Relaxed point defects in SbScTe3 (R3m)

Each is one defect in a periodic cell, named by the atoms that it adds and removes. Nearby atoms may have rearranged, and its site needn't be the most stable one. Unless it was free, the lattice is the bulk crystal's, which may come from another functional.

One Te vacancy (Sb10Sc10Te29, charge +2), relaxed in r2SCAN+rVV10:
49
Lattice="10.4979 -3.6366 0 -4.1992 2.4244 -10.2044 0 14.5464 0" pbc="T T T"
Sb 0.002 9.615 -10.165
Sb 4.24 9.634 -10.184
Sb -4.139 9.763 -10.169
Sb -2.078 6.072 -10.139
Te 6.235 1.232 -8.553
Te -2.142 15.773 -8.551
Te -0.029 4.801 -8.507
Te 4.194 4.814 -8.535
Te 2.095 8.409 -8.497
Te -2.099 8.469 -8.458
Te 6.327 8.484 -8.489
Te -0.013 12.067 -8.521
Te 4.14 12.06 -8.514
Te 4.178 0.035 -5.548
Te -2.13 3.656 -5.538
Te 6.305 3.664 -5.546
Te 0.02 7.258 -5.468
Te 4.265 7.31 -5.482
Te -2.105 10.948 -5.46
Te 2.088 10.893 -5.537
Te 6.324 10.922 -5.521
Te 0.075 14.569 -5.52
Te 2.075 3.652 -5.417
Sc 6.257 -1.2 -4.001
Sc -0.108 2.415 -4.013
Sc 4.224 2.417 -3.975
Sc 8.361 2.428 -3.976
Sc 6.33 6.008 -3.969
Sc 2.187 6.121 -3.981
Sc 4.195 9.763 -3.982
Sc 8.467 9.765 -3.976
Sc 2.127 13.285 -3.982
Sc 0.002 9.69 -3.95
Te 8.406 -2.411 -2.192
Te 6.294 1.217 -2.214
Te 4.215 4.871 -2.151
Te 2.091 8.465 -2.151
Te 0.014 12.114 -2.153
Te 4.187 12.101 -2.192
Te -0.073 4.761 -2.097
Te 8.383 4.839 -2.149
Te 6.309 8.631 -2.059
Te 2.244 1.128 -2.05
Sb 4.066 0.063 -0.053
Sb 8.518 0.131 -0.127
Sb 6.323 3.616 -0.023
Sb 6.244 10.714 -0.019
Sb 2.124 10.949 -0.038
Sb 10.404 10.915 -0.011

One Te vacancy (Sb10Sc10Te29, charge -2), relaxed in r2SCAN+rVV10:
49
Lattice="10.4979 -3.6366 0 -4.1992 2.4244 -10.2044 0 14.5464 0" pbc="T T T"
Sb -4.017 2.44 -10.174
Sb 2.127 6.049 -10.186
Sb 0.052 9.793 -10.196
Sb -1.966 13.376 -10.193
Sb 0.42 2.492 -10.105
Sb 2.455 13.631 -10.071
Sb 3.617 2 -9.998
Te 6.214 1.179 -8.556
Te 4.112 4.712 -8.554
Te -0.037 4.852 -8.552
Te 6.288 8.429 -8.549
Te -2.141 8.454 -8.539
Te 2.089 8.477 -8.522
Te 4.281 12.098 -8.524
Te 0.081 12.181 -8.526
Te -1.947 15.75 -8.521
Te 4.142 0.035 -5.554
Te 2.059 3.653 -5.551
Te -2.114 3.645 -5.493
Te 6.292 3.659 -5.506
Te -0.014 7.298 -5.507
Te 4.174 7.276 -5.49
Te -2.101 10.885 -5.496
Te 2.104 10.917 -5.498
Te 6.295 10.894 -5.512
Te 0.007 14.568 -5.496
Sc 6.23 -1.218 -4.014
Sc 8.403 2.429 -3.961
Sc 4.159 2.472 -4.004
Sc 8.406 9.663 -3.995
Sc 0.021 2.454 -3.949
Sc 2.06 6.047 -3.934
Sc 6.263 6.083 -3.936
Sc 0.01 9.7 -3.938
Sc 4.2 9.687 -3.938
Sc 2.102 13.338 -3.945
Te 8.354 -2.45 -2.208
Te 2.083 1.237 -2.2
Te 6.222 1.225 -2.243
Te -0.05 4.835 -2.178
Te 8.38 4.834 -2.179
Te 4.174 4.854 -2.176
Te 2.088 8.474 -2.155
Te 6.298 8.486 -2.171
Te -0.009 12.109 -2.177
Te 4.203 12.137 -2.196
Sb 10.454 3.559 0
Sb 2.046 3.654 -0.037
Sb 8.457 7.274 -0.012

One Te vacancy (Sb10Sc10Te29, charge -1, atomic moments summing to 0.5 μB), relaxed in r2SCAN+rVV10:
49
Lattice="10.4979 -3.6366 0 -4.1992 2.4244 -10.2044 0 14.5464 0" pbc="T T T"
Sb 3.985 2.232 -10.158
Sb 2.1 6.028 -10.2
Sb 0.225 2.389 -10.052
Sb 2.259 13.608 -10.077
Te 6.199 1.199 -8.566
Te 4.122 4.7 -8.558
Te -2.124 8.467 -8.553
Te -0.054 4.825 -8.539
Te 6.281 8.442 -8.538
Te 2.082 8.459 -8.518
Te 4.203 12.118 -8.546
Te 0.074 12.184 -8.547
Te -2.041 15.752 -8.527
Te 4.166 0.024 -5.53
Te -2.097 3.641 -5.49
Te 2.083 3.644 -5.532
Te 6.292 3.662 -5.494
Te -0.005 7.292 -5.498
Te 4.189 7.278 -5.496
Te -2.088 10.903 -5.502
Te 2.108 10.919 -5.483
Te 6.309 10.904 -5.512
Te 0.028 14.557 -5.503
Sc 6.263 -1.211 -3.992
Sc 0.029 2.425 -3.954
Sc 4.173 2.438 -3.984
Sc 8.392 2.428 -3.96
Sc 8.42 9.681 -3.992
Sc 2.08 6.05 -3.948
Sc 6.29 6.092 -3.939
Sc 0.003 9.694 -3.94
Sc 4.214 9.693 -3.948
Sc 2.108 13.339 -3.941
Te 8.366 -2.457 -2.18
Te 2.102 1.226 -2.16
Te 6.256 1.202 -2.189
Te -0.028 4.833 -2.169
Te 8.38 4.838 -2.166
Te 4.194 4.855 -2.17
Te 2.095 8.474 -2.153
Te 6.315 8.512 -2.158
Te -0.003 12.111 -2.159
Te 4.209 12.131 -2.174
Sb 2.068 3.65 -0.052
Sb 0.06 0.004 -0.003
Sb 10.484 3.593 -0.021
Sb 4.253 7.327 -0.008
Sb 8.42 7.265 -0.016
Sb 2.178 10.928 -0.007

One Te vacancy (Sb10Sc10Te29, charge -3, atomic moments summing to 0.5 μB), relaxed in r2SCAN+rVV10:
49
Lattice="10.4979 -3.6366 0 -4.1992 2.4244 -10.2044 0 14.5464 0" pbc="T T T"
Sb 2.146 13.527 -10.057
Sb 0.184 2.347 -10.026
Te 6.217 1.259 -8.686
Te 4.207 4.703 -8.711
Te -2.101 8.467 -8.58
Te 2.123 8.493 -8.603
Te 6.3 8.479 -8.603
Te -0.006 12.101 -8.572
Te -2.11 15.752 -8.559
Te 0.029 4.853 -8.535
Te 4.242 12.146 -8.545
Sb 2.077 1.17 -8.211
Te 6.363 3.691 -5.56
Te 0.046 7.33 -5.557
Te 4.225 7.328 -5.555
Te -2.046 10.961 -5.552
Te 0.126 14.61 -5.594
Te 4.302 0.033 -5.514
Te -2.028 3.663 -5.52
Te 2.191 3.676 -5.532
Te 2.172 10.968 -5.542
Te 6.352 10.969 -5.533
Sc 8.438 2.439 -3.982
Sc 0.076 2.47 -3.965
Sc 4.303 2.456 -3.964
Sc 2.115 6.078 -3.982
Sc 6.308 6.118 -4.005
Sc 0.051 9.741 -4.009
Sc 4.249 9.72 -3.984
Sc 8.44 9.763 -3.99
Sc 2.189 13.372 -3.974
Sc 6.403 -1.183 -3.932
Te 0.056 12.145 -2.255
Te 8.478 -2.421 -2.235
Te 2.142 1.244 -2.216
Te 6.353 1.248 -2.218
Te 0.048 4.888 -2.23
Te 4.234 4.895 -2.246
Te 8.444 4.884 -2.227
Te 2.147 8.528 -2.234
Te 6.357 8.499 -2.237
Te 4.258 12.146 -2.205
Sb 0.041 0.142 -0.052
Sb 4.233 7.266 -0.084
Sb 8.426 7.339 -0.067
Sb 2.125 10.937 -0.057
Sb 6.401 3.549 -0.038
Sb 10.435 3.548 -0.039
Sb 2.057 3.584 -0.024

One Sc vacancy (Sb10Sc9Te30, charge -3), relaxed in r2SCAN+rVV10:
49
Lattice="10.4979 -3.6366 0 -4.1992 2.4244 -10.2044 0 14.5464 0" pbc="T T T"
Sb -2.109 6.041 -10.176
Sb 0.049 9.691 -10.184
Sb -4.178 9.778 -10.164
Sb 4.222 9.674 -10.13
Te 4.154 4.808 -8.554
Te 2.083 1.182 -8.515
Te 6.261 1.168 -8.508
Te -0.017 4.802 -8.51
Te -2.123 8.463 -8.495
Te 2.078 8.455 -8.526
Te -0.023 12.112 -8.534
Te 4.187 12.121 -8.491
Te -2.107 15.704 -8.51
Te 6.263 8.466 -8.435
Te 4.202 0.032 -5.471
Te 6.32 3.647 -5.49
Te -2.072 3.685 -5.503
Te 2.118 3.677 -5.498
Te 0.033 7.311 -5.485
Te 4.214 7.262 -5.469
Te -2.08 10.902 -5.479
Te 2.128 10.94 -5.474
Te -0.013 14.579 -5.474
Te 6.314 10.962 -5.439
Sc 4.19 2.38 -3.985
Sc 8.419 2.377 -3.973
Sc -0.048 2.495 -3.991
Sc 4.274 9.729 -3.974
Sc 8.349 9.727 -3.974
Sc 2.142 13.4 -3.987
Sc 6.312 6.046 -3.937
Sc 2.106 6.071 -3.942
Sc 0.031 9.713 -3.934
Te 2.086 1.237 -2.169
Te 6.301 1.182 -2.153
Te 0.01 4.85 -2.15
Te 4.2 4.837 -2.173
Te 8.423 4.858 -2.168
Te 2.108 8.478 -2.179
Te 0.006 12.141 -2.186
Te 8.428 -2.453 -2.111
Te 6.3 8.468 -2.146
Te 4.182 12.112 -2.104
Sb 6.286 3.462 -0.157
Sb 8.391 -0.014 -0.052
Sb 10.418 10.941 -0.099
Sb 2.205 11.011 -0.111
Sb 4.182 -0.033 -0.012
Sb 6.321 10.927 -0.035

One Sb vacancy (Sb9Sc10Te30, charge -3), relaxed in r2SCAN+rVV10:
49
Lattice="10.4979 -3.6366 0 -4.1992 2.4244 -10.2044 0 14.5464 0" pbc="T T T"
Sb 4.284 2.339 -10.186
Sb -0.067 2.363 -10.164
Sb -2.19 5.967 -10.189
Sb 4.231 9.828 -10.168
Sb -2.079 13.455 -10.179
Sb 2.221 13.287 -10.147
Te 6.288 1.067 -8.659
Te 4.247 12.124 -8.558
Te -2.181 15.788 -8.619
Te 2.111 1.172 -8.51
Te -0.049 4.807 -8.517
Te 4.171 4.838 -8.538
Te 2.062 8.449 -8.537
Te -2.133 8.455 -8.537
Te 6.274 8.504 -8.519
Te -0.026 12.087 -8.528
Te 4.217 -0.012 -5.5
Te -2.076 3.654 -5.512
Te 2.098 3.656 -5.512
Te 6.286 3.655 -5.507
Te -0.001 7.302 -5.483
Te 4.21 7.303 -5.495
Te -2.106 10.936 -5.483
Te 2.11 10.923 -5.478
Te 6.319 10.917 -5.491
Te 0.021 14.551 -5.468
Sc 8.365 2.437 -3.958
Sc 2.101 6.071 -3.957
Sc 6.343 -1.209 -3.943
Sc 0.011 2.412 -3.93
Sc 4.177 2.397 -3.938
Sc 6.293 6.047 -3.949
Sc -0.002 9.747 -3.925
Sc 4.2 9.72 -3.943
Sc 8.428 9.711 -3.909
Sc 2.111 13.342 -3.921
Te 8.394 -2.403 -2.18
Te 2.109 1.216 -2.178
Te 6.299 1.223 -2.204
Te 8.395 4.834 -2.17
Te 0.003 4.856 -2.174
Te 4.206 4.859 -2.196
Te 2.103 8.472 -2.187
Te 6.302 8.488 -2.169
Te 0.006 12.118 -2.164
Te 4.201 12.126 -2.162
Sb 6.286 3.628 -0.024
Sb 10.493 3.669 -0.007
Sb 4.185 7.275 0

One interstitial Te atom (Sb10Sc10Te31, charge -2), loosely relaxed in r2SCAN+rVV10:
51
Lattice="10.4979 -3.6366 0 -4.1992 2.4244 -10.2044 0 14.5464 0" pbc="T T T"
Sb 4.333 10.076 -10.061
Te 2.149 1.24 -8.674
Te -0.066 12.138 -8.692
Te -0.079 4.764 -8.61
Te 4.155 4.831 -8.625
Te 2.053 8.38 -8.586
Te -2.113 8.474 -8.623
Te 6.3 1.54 -8.506
Te 6.277 8.51 -8.533
Te -1.811 15.605 -8.468
Te 3.261 11.759 -7.931
Sb 5.967 13.168 -7.785
Te -2.101 3.71 -5.655
Te 4.092 0.098 -5.605
Te 2.125 3.668 -5.617
Te -0.032 7.167 -5.603
Te 4.201 7.266 -5.555
Te 6.282 10.831 -5.574
Te -2.141 10.852 -5.608
Te 0.115 14.491 -5.572
Te 6.27 3.699 -5.485
Te 2.008 10.633 -5.294
Sc 6.23 -1.139 -4.131
Sc 0.035 2.418 -4.1
Sc 8.488 9.648 -4.077
Sc 8.345 2.449 -3.996
Sc 4.145 2.476 -3.955
Sc 2.087 6.051 -4.016
Sc 6.286 6.089 -3.98
Sc -0.172 9.483 -3.993
Sc 2.122 13.242 -3.975
Sc 4.216 9.621 -3.914
Te 8.317 -2.254 -2.6
Te 0.028 11.908 -2.512
Te 2.059 1.174 -2.279
Te 6.258 1.194 -2.289
Te -0.01 4.846 -2.279
Te 6.367 8.507 -2.251
Te 4.244 12.11 -2.259
Te 8.322 4.807 -2.178
Te 4.178 4.864 -2.234
Te 2.092 8.419 -2.189
Te 9.684 10.453 -0.283
Sb 4.192 -0.02 -0.151
Sb 8.454 0.013 -0.134
Sb 2.099 3.615 -0.106
Sb -0.003 7.335 -0.071
Sb 2.095 10.974 -0.07
Sb 6.244 3.641 -0.034
Sb 4.213 7.307 -0.035
Sb 6.746 10.921 -0.024

One interstitial Sc atom (Sb10Sc11Te30, charge +3), relaxed in r2SCAN+rVV10:
51
Lattice="10.4979 -3.6366 0 -4.1992 2.4244 -10.2044 0 14.5464 0" pbc="T T T"
Sb -2.101 5.987 -10.191
Sb 2.14 6.08 -10.187
Sb 4.232 2.471 -10.147
Te 6.253 8.435 -8.592
Te -0.001 12.088 -8.633
Te -2.094 15.763 -8.642
Te 2.085 1.232 -8.508
Te 6.278 1.167 -8.477
Te 0 4.805 -8.518
Te 4.198 4.839 -8.472
Te -2.144 8.395 -8.49
Te 2.07 8.456 -8.498
Te 4.152 12.119 -8.514
Sc -2.091 13.331 -6.982
Te 4.208 0.001 -5.529
Te 2.101 3.636 -5.534
Te -2.074 3.667 -5.516
Te 6.296 3.669 -5.507
Te 0.011 7.308 -5.542
Te 4.219 7.277 -5.532
Te 2.109 10.908 -5.516
Te -2.096 10.938 -5.44
Te 6.331 10.902 -5.432
Te -0.025 14.542 -5.435
Sc 6.33 -1.116 -3.968
Sc 4.187 2.412 -3.98
Sc 8.418 2.477 -3.982
Sc 2.097 6.054 -4.003
Sc 0.016 2.506 -3.936
Sc 6.236 6.032 -3.914
Sc 4.135 9.64 -3.942
Sc 0.057 9.663 -3.935
Sc 2.164 13.292 -3.938
Sc 8.379 9.68 -3.677
Te 2.087 1.2 -2.198
Te 6.308 1.225 -2.168
Te -0.003 4.873 -2.167
Te 8.406 4.863 -2.176
Te 2.098 8.43 -2.168
Te 0.03 12.1 -2.154
Te 4.242 12.102 -2.208
Te 8.406 -2.373 -2.134
Te 4.176 4.838 -2.148
Te 6.253 8.464 -2.105
Sb 2.142 10.892 -0.204
Sb 4.327 0.071 -0.088
Sb 10.433 -3.601 -0.022
Sb 4.15 7.089 -0.019
Sb 0.016 7.174 -0.025
Sb 8.331 7.332 -0.027
Sb 6.361 11.009 -0.037

One interstitial Sc atom (Sb10Sc11Te30, charge +2, atomic moments summing to 0.6 μB), relaxed in r2SCAN+rVV10:
51
Lattice="10.4979 -3.6366 0 -4.1992 2.4244 -10.2044 0 14.5464 0" pbc="T T T"
Sb 4.226 2.454 -10.167
Sb -2.098 6.001 -10.198
Sb 2.14 6.084 -10.196
Sb -2.061 13.341 -10.196
Te 0.101 12.01 -8.558
Te -2.103 15.877 -8.574
Te 2.077 1.224 -8.521
Te 6.268 1.173 -8.493
Te 0.007 4.811 -8.527
Te 4.192 4.827 -8.492
Te -2.137 8.399 -8.505
Te 6.144 8.37 -8.525
Te 2.067 8.461 -8.519
Te 4.163 12.118 -8.532
Sc -2.098 13.319 -7.051
Te 4.201 0.003 -5.524
Te -2.08 3.664 -5.512
Te 2.106 3.659 -5.525
Te 6.295 3.662 -5.513
Te 0.015 7.302 -5.531
Te 4.208 7.28 -5.506
Te -2.092 10.897 -5.471
Te 2.117 10.907 -5.508
Te 6.314 10.907 -5.452
Te -0.001 14.555 -5.472
Sc 6.314 -1.14 -3.962
Sc 4.187 2.417 -3.983
Sc 0.015 2.493 -3.95
Sc 8.415 2.472 -3.984
Sc 2.093 6.071 -3.968
Sc 6.246 6.04 -3.921
Sc 0.056 9.675 -3.926
Sc 4.152 9.652 -3.925
Sc 2.147 13.293 -3.935
Sc 8.402 9.671 -3.797
Te 8.404 -2.399 -2.155
Te 2.086 1.201 -2.205
Te 6.304 1.221 -2.174
Te 4.182 4.833 -2.152
Te -0.01 4.865 -2.17
Te 8.404 4.858 -2.181
Te 2.1 8.459 -2.152
Te 4.227 12.101 -2.202
Te 6.278 8.467 -2.127
Te 0.033 12.093 -2.142
Sb 4.313 0.066 -0.092
Sb 6.349 10.995 -0.05
Sb 10.441 -3.601 -0.042
Sb 4.165 7.136 -0.033
Sb 0.017 7.193 -0.025
Sb 8.346 7.33 -0.041

One interstitial Sb atom (Sb11Sc10Te30, charge +5), loosely relaxed in r2SCAN+rVV10:
51
Lattice="10.4979 -3.6366 0 -4.1992 2.4244 -10.2044 0 14.5464 0" pbc="T T T"
Sb -4.166 2.422 -10.173
Sb 0.068 2.468 -10.177
Sb -0.005 9.669 -10.153
Sb 2.143 13.36 -10.16
Sb 4.182 2.33 -10.086
Sb -2.078 5.95 -10.137
Sb 2.109 6.101 -10.147
Te 6.251 8.49 -8.866
Te 0.022 4.794 -8.454
Te 4.186 4.765 -8.474
Te -2.102 8.391 -8.486
Te 2.072 8.494 -8.48
Te 0.007 12.121 -8.517
Te 4.172 12.111 -8.488
Te -2.044 15.757 -8.521
Te 6.31 1.138 -8.435
Te 2.082 1.15 -8.437
Sb 6.115 8.691 -6.039
Te 6.749 11.399 -5.663
Te -1.939 10.984 -5.627
Te 4.239 0.016 -5.457
Te -2.051 3.611 -5.452
Te 6.291 3.631 -5.52
Te 2.099 3.711 -5.46
Te 3.894 7.005 -5.544
Te 2.053 10.891 -5.473
Te 0.121 14.612 -5.517
Te -0.019 7.26 -5.442
Sc 0.057 2.389 -3.901
Sc 4.189 2.432 -3.92
Sc 8.348 2.45 -3.924
Sc 6.245 5.909 -3.864
Sc 8.595 9.815 -3.889
Sc 2.138 13.347 -3.933
Sc 6.297 -1.013 -3.762
Sc 0.034 9.619 -3.825
Sc 3.975 9.653 -3.83
Sc 1.928 5.971 -3.738
Te 6.296 8.52 -2.361
Te 4.239 12.085 -2.193
Te 8.418 -2.395 -2.122
Te 2.119 1.182 -2.109
Te 6.296 1.292 -2.078
Te 4.179 4.825 -2.101
Te 8.357 4.847 -2.142
Te 2.058 8.47 -2.079
Te 0 12.107 -2.143
Te -0.112 4.788 -2.048
Sb 8.255 7.402 -0.098
Sb 2.3 11.019 -0.079
Sb 10.484 3.33 -0.028

One interstitial Sb atom (Sb11Sc10Te30, charge +3), relaxed in r2SCAN+rVV10:
51
Lattice="10.4979 -3.6366 0 -4.1992 2.4244 -10.2044 0 14.5464 0" pbc="T T T"
Sb -2.117 5.999 -10.182
Sb 2.147 6.077 -10.182
Sb 4.216 2.456 -10.139
Te 6.211 8.417 -8.662
Te 0.057 12.037 -8.679
Te -2.084 15.804 -8.7
Te 2.07 1.228 -8.522
Te 6.266 1.175 -8.475
Te -0.007 4.82 -8.526
Te 4.181 4.829 -8.464
Te -2.147 8.421 -8.505
Te 2.075 8.45 -8.499
Te 4.197 12.1 -8.524
Sb -2.101 13.338 -6.832
Te -2.085 3.679 -5.556
Te 0.013 7.312 -5.556
Te 4.211 -0.003 -5.542
Te 2.095 3.635 -5.547
Te 6.295 3.675 -5.525
Te 4.198 7.283 -5.534
Te 2.13 10.9 -5.499
Te -2.099 10.846 -5.379
Te 6.251 10.944 -5.386
Te 0.098 14.598 -5.419
Sc 6.339 -1.06 -3.951
Sc 4.186 2.41 -3.993
Sc 8.42 2.479 -3.999
Sc 2.082 6.033 -4.006
Sc -0.029 2.544 -3.941
Sc 6.171 6.018 -3.907
Sc 0.103 9.645 -3.917
Sc 4.12 9.607 -3.906
Sc 2.201 13.273 -3.914
Sc 8.396 9.684 -3.645
Te 8.401 -2.352 -2.156
Te 2.079 1.211 -2.214
Te 6.314 1.253 -2.176
Te 4.153 4.807 -2.152
Te -0.003 4.877 -2.183
Te 8.377 4.868 -2.205
Te 4.281 12.123 -2.19
Te 2.092 8.406 -2.143
Te 6.265 8.471 -2.119
Te 0.041 12.101 -2.14
Sb 2.16 10.877 -0.216
Sb 4.303 0.095 -0.101
Sb 10.457 -3.578 -0.04
Sb 10.47 3.532 -0.024
Sb 4.178 7.088 -0.022
Sb 8.326 7.305 -0.046
Sb 6.381 10.972 -0.016

One interstitial Sb atom (Sb11Sc10Te30, charge +2, atomic moments summing to 0.6 μB), relaxed in r2SCAN+rVV10:
51
Lattice="10.4979 -3.6366 0 -4.1992 2.4244 -10.2044 0 14.5464 0" pbc="T T T"
Sb 4.21 2.451 -10.156
Sb -2.116 6.011 -10.183
Sb 2.134 6.078 -10.183
Te 6.229 8.443 -8.658
Te 0.041 12.052 -8.668
Te -2.089 15.78 -8.667
Te 2.08 1.216 -8.535
Te 6.26 1.172 -8.487
Te -0.015 4.819 -8.517
Te 4.179 4.837 -8.475
Te -2.149 8.424 -8.508
Te 2.083 8.454 -8.498
Te 4.189 12.104 -8.542
Sb -2.082 13.304 -6.663
Te 4.216 0.002 -5.528
Te 2.105 3.641 -5.541
Te -2.082 3.671 -5.544
Te 6.289 3.658 -5.519
Te 0.019 7.292 -5.545
Te 4.205 7.277 -5.54
Te 2.107 10.906 -5.508
Te 0.195 14.655 -5.461
Te -2.098 10.715 -5.418
Te 6.156 11.012 -5.422
Sc 4.189 2.414 -3.982
Sc 8.416 2.467 -3.994
Sc 2.091 6.038 -3.998
Sc 6.336 -1.073 -3.933
Sc -0.017 2.535 -3.931
Sc 6.176 6.021 -3.901
Sc 0.101 9.644 -3.909
Sc 4.123 9.618 -3.918
Sc 2.197 13.28 -3.914
Sc 8.39 9.703 -3.765
Te 8.409 -2.371 -2.165
Te 2.087 1.208 -2.199
Te 6.312 1.257 -2.166
Te 4.155 4.805 -2.154
Te 0.001 4.878 -2.182
Te 8.377 4.856 -2.191
Te 0.025 12.108 -2.167
Te 4.264 12.117 -2.184
Te 2.095 8.415 -2.143
Te 6.264 8.474 -2.15
Sb 2.145 10.9 -0.188
Sb 4.277 0.081 -0.084
Sb 8.341 7.299 -0.061
Sb 10.473 -3.594 -0.045
Sb 10.47 3.563 -0.021
Sb 4.192 7.127 -0.01
Sb 6.379 10.96 -0.038

Te in place of one Sc atom (Sb10Sc9Te31, charge +1), relaxed in r2SCAN+rVV10:
50
Lattice="10.4979 -3.6366 0 -4.1992 2.4244 -10.2044 0 14.5464 0" pbc="T T T"
Sb 6.299 6.042 -10.168
Sb 0.008 9.713 -10.17
Sb 4.194 9.704 -10.154
Sb -2.079 13.328 -10.179
Sb -4.185 16.96 -10.19
Te 2.083 1.199 -8.581
Te -0.001 4.827 -8.566
Te 6.276 1.191 -8.53
Te 4.169 4.81 -8.527
Te -2.124 8.451 -8.494
Te 2.072 8.456 -8.495
Te 6.28 8.47 -8.469
Te -0.012 12.106 -8.489
Te 4.167 12.111 -8.497
Te -2.101 15.734 -8.504
Te -2.016 3.676 -5.554
Te 6.302 10.847 -5.578
Te 4.159 0.043 -5.533
Te 2.099 3.628 -5.522
Te 6.309 3.656 -5.512
Te 0.007 7.272 -5.524
Te 4.215 7.288 -5.528
Te -2.094 10.925 -5.511
Te 2.107 10.919 -5.511
Te 0.022 14.545 -5.479
Te 6.317 -1.203 -4.136
Sc 2.103 6.067 -3.965
Sc 6.302 6.072 -3.955
Sc 0.004 9.691 -3.957
Sc 0.065 2.395 -3.905
Sc 4.205 2.51 -3.924
Sc 8.407 2.504 -3.928
Sc 4.137 9.656 -3.92
Sc 8.443 9.656 -3.92
Sc 2.055 13.303 -3.913
Te 2.131 1.215 -2.167
Te 6.308 1.292 -2.166
Te 0 4.864 -2.173
Te 4.197 4.878 -2.162
Te 8.403 4.875 -2.154
Te 2.081 8.458 -2.169
Te 6.293 8.475 -2.164
Te 8.468 -2.482 -2.147
Te -0.003 12.085 -2.148
Te 4.144 12.071 -2.136
Sb 4.225 -0.012 -0.06
Sb 8.416 -0.007 -0.056
Sb 2.112 3.648 -0.01
Sb 6.326 3.647 -0.039
Sb 6.307 10.908 -0.034

Te in place of one Sc atom (Sb10Sc9Te31, charge -1), relaxed in r2SCAN+rVV10:
50
Lattice="10.4979 -3.6366 0 -4.1992 2.4244 -10.2044 0 14.5464 0" pbc="T T T"
Sb -2.101 6.081 -10.155
Sb 6.305 6.073 -10.126
Sb 0.049 9.715 -10.096
Sb 4.197 9.666 -10.063
Te 2.053 1.206 -8.551
Te 6.257 1.195 -8.519
Te 0.031 4.834 -8.55
Te 4.156 4.797 -8.513
Te 2.084 8.458 -8.46
Te -0.005 12.13 -8.468
Te 4.19 12.132 -8.488
Te -2.092 15.735 -8.511
Te 6.269 8.402 -8.446
Te -2.136 8.452 -8.44
Te 3.872 0.241 -5.571
Te -1.73 3.914 -5.612
Te 6.296 10.459 -5.557
Te 6.321 3.657 -5.453
Te 0.029 7.31 -5.464
Te 2.133 3.639 -5.443
Te 4.183 7.233 -5.444
Te -2.061 10.888 -5.441
Te 2.14 10.938 -5.432
Te -0.024 14.559 -5.428
Te 6.313 -1.228 -5.296
Sc 0.035 2.433 -3.883
Sc 2.089 6.066 -3.898
Sc 6.313 6.064 -3.903
Sc 0.039 9.697 -3.893
Sc 2.047 13.325 -3.859
Sc 4.229 2.507 -3.845
Sc 8.414 2.509 -3.85
Sc 4.148 9.632 -3.845
Sc 8.448 9.645 -3.845
Te 6.318 1.218 -2.155
Te 8.427 -2.462 -2.111
Te 2.106 1.235 -2.12
Te 0.001 4.83 -2.117
Te 4.201 4.886 -2.113
Te 8.429 4.894 -2.122
Te 2.082 8.447 -2.109
Te 6.294 8.462 -2.087
Te 0.007 12.101 -2.101
Te 4.179 12.116 -2.103
Sb 10.44 -3.59 -0.075
Sb 6.318 3.509 -0.113
Sb 4.193 -0.024 -0.026
Sb 8.391 0.002 -0.036
Sb 6.32 10.925 -0.008
Sb 2.203 10.975 -0.028

Te in place of one Sc atom (Sb10Sc9Te31, charge -3), loosely relaxed in r2SCAN+rVV10:
50
Lattice="10.4979 -3.6366 0 -4.1992 2.4244 -10.2044 0 14.5464 0" pbc="T T T"
Sb 4.177 2.407 -10.195
Sb 4.22 9.68 -10.155
Sb 2.105 13.386 -10.187
Sb -0.003 2.471 -10.106
Sb -2.084 6.061 -10.12
Sb 0.005 9.74 -10.149
Te 6.216 8.242 -8.576
Te 2.092 1.227 -8.451
Te 4.135 4.801 -8.529
Te -2.14 8.486 -8.467
Te 2.081 8.493 -8.519
Te -0.049 12.142 -8.494
Te 4.192 12.141 -8.498
Te 6.276 1.208 -8.437
Te 0.015 4.9 -8.438
Te -2.013 15.773 -8.38
Te 6.294 10.239 -6.195
Te 4.052 0.177 -5.539
Te 2.136 3.739 -5.468
Te 6.332 3.69 -5.473
Te -1.939 3.78 -5.548
Te 0.053 7.373 -5.457
Te 2.155 11.011 -5.46
Te 4.194 7.272 -5.422
Te -2.037 10.916 -5.41
Te -0.055 14.609 -5.445
Te 6.265 12.145 -4.289
Sc 8.428 2.423 -3.956
Sc 0.013 2.503 -3.968
Sc 4.356 9.868 -3.994
Sc 8.21 9.873 -3.986
Sc 4.211 2.441 -3.943
Sc 2.103 6.136 -3.891
Sc 6.317 6.09 -3.917
Sc 0.079 9.767 -3.882
Sc 2.102 13.445 -3.948
Te 6.321 1.192 -2.159
Te 2.111 1.277 -2.15
Te 0.01 4.834 -2.173
Te 8.435 4.887 -2.153
Te -0.035 12.211 -2.185
Te 4.213 4.883 -2.139
Te 2.14 8.542 -2.145
Te 6.295 8.518 -2.142
Te 8.596 -2.455 -1.937
Te 4.032 12.159 -1.921
Sb 6.286 3.523 -0.131
Sb 0.005 0.075 -0.002
Sb 10.467 3.528 -0.044
Sb 2.131 11.093 -0.006
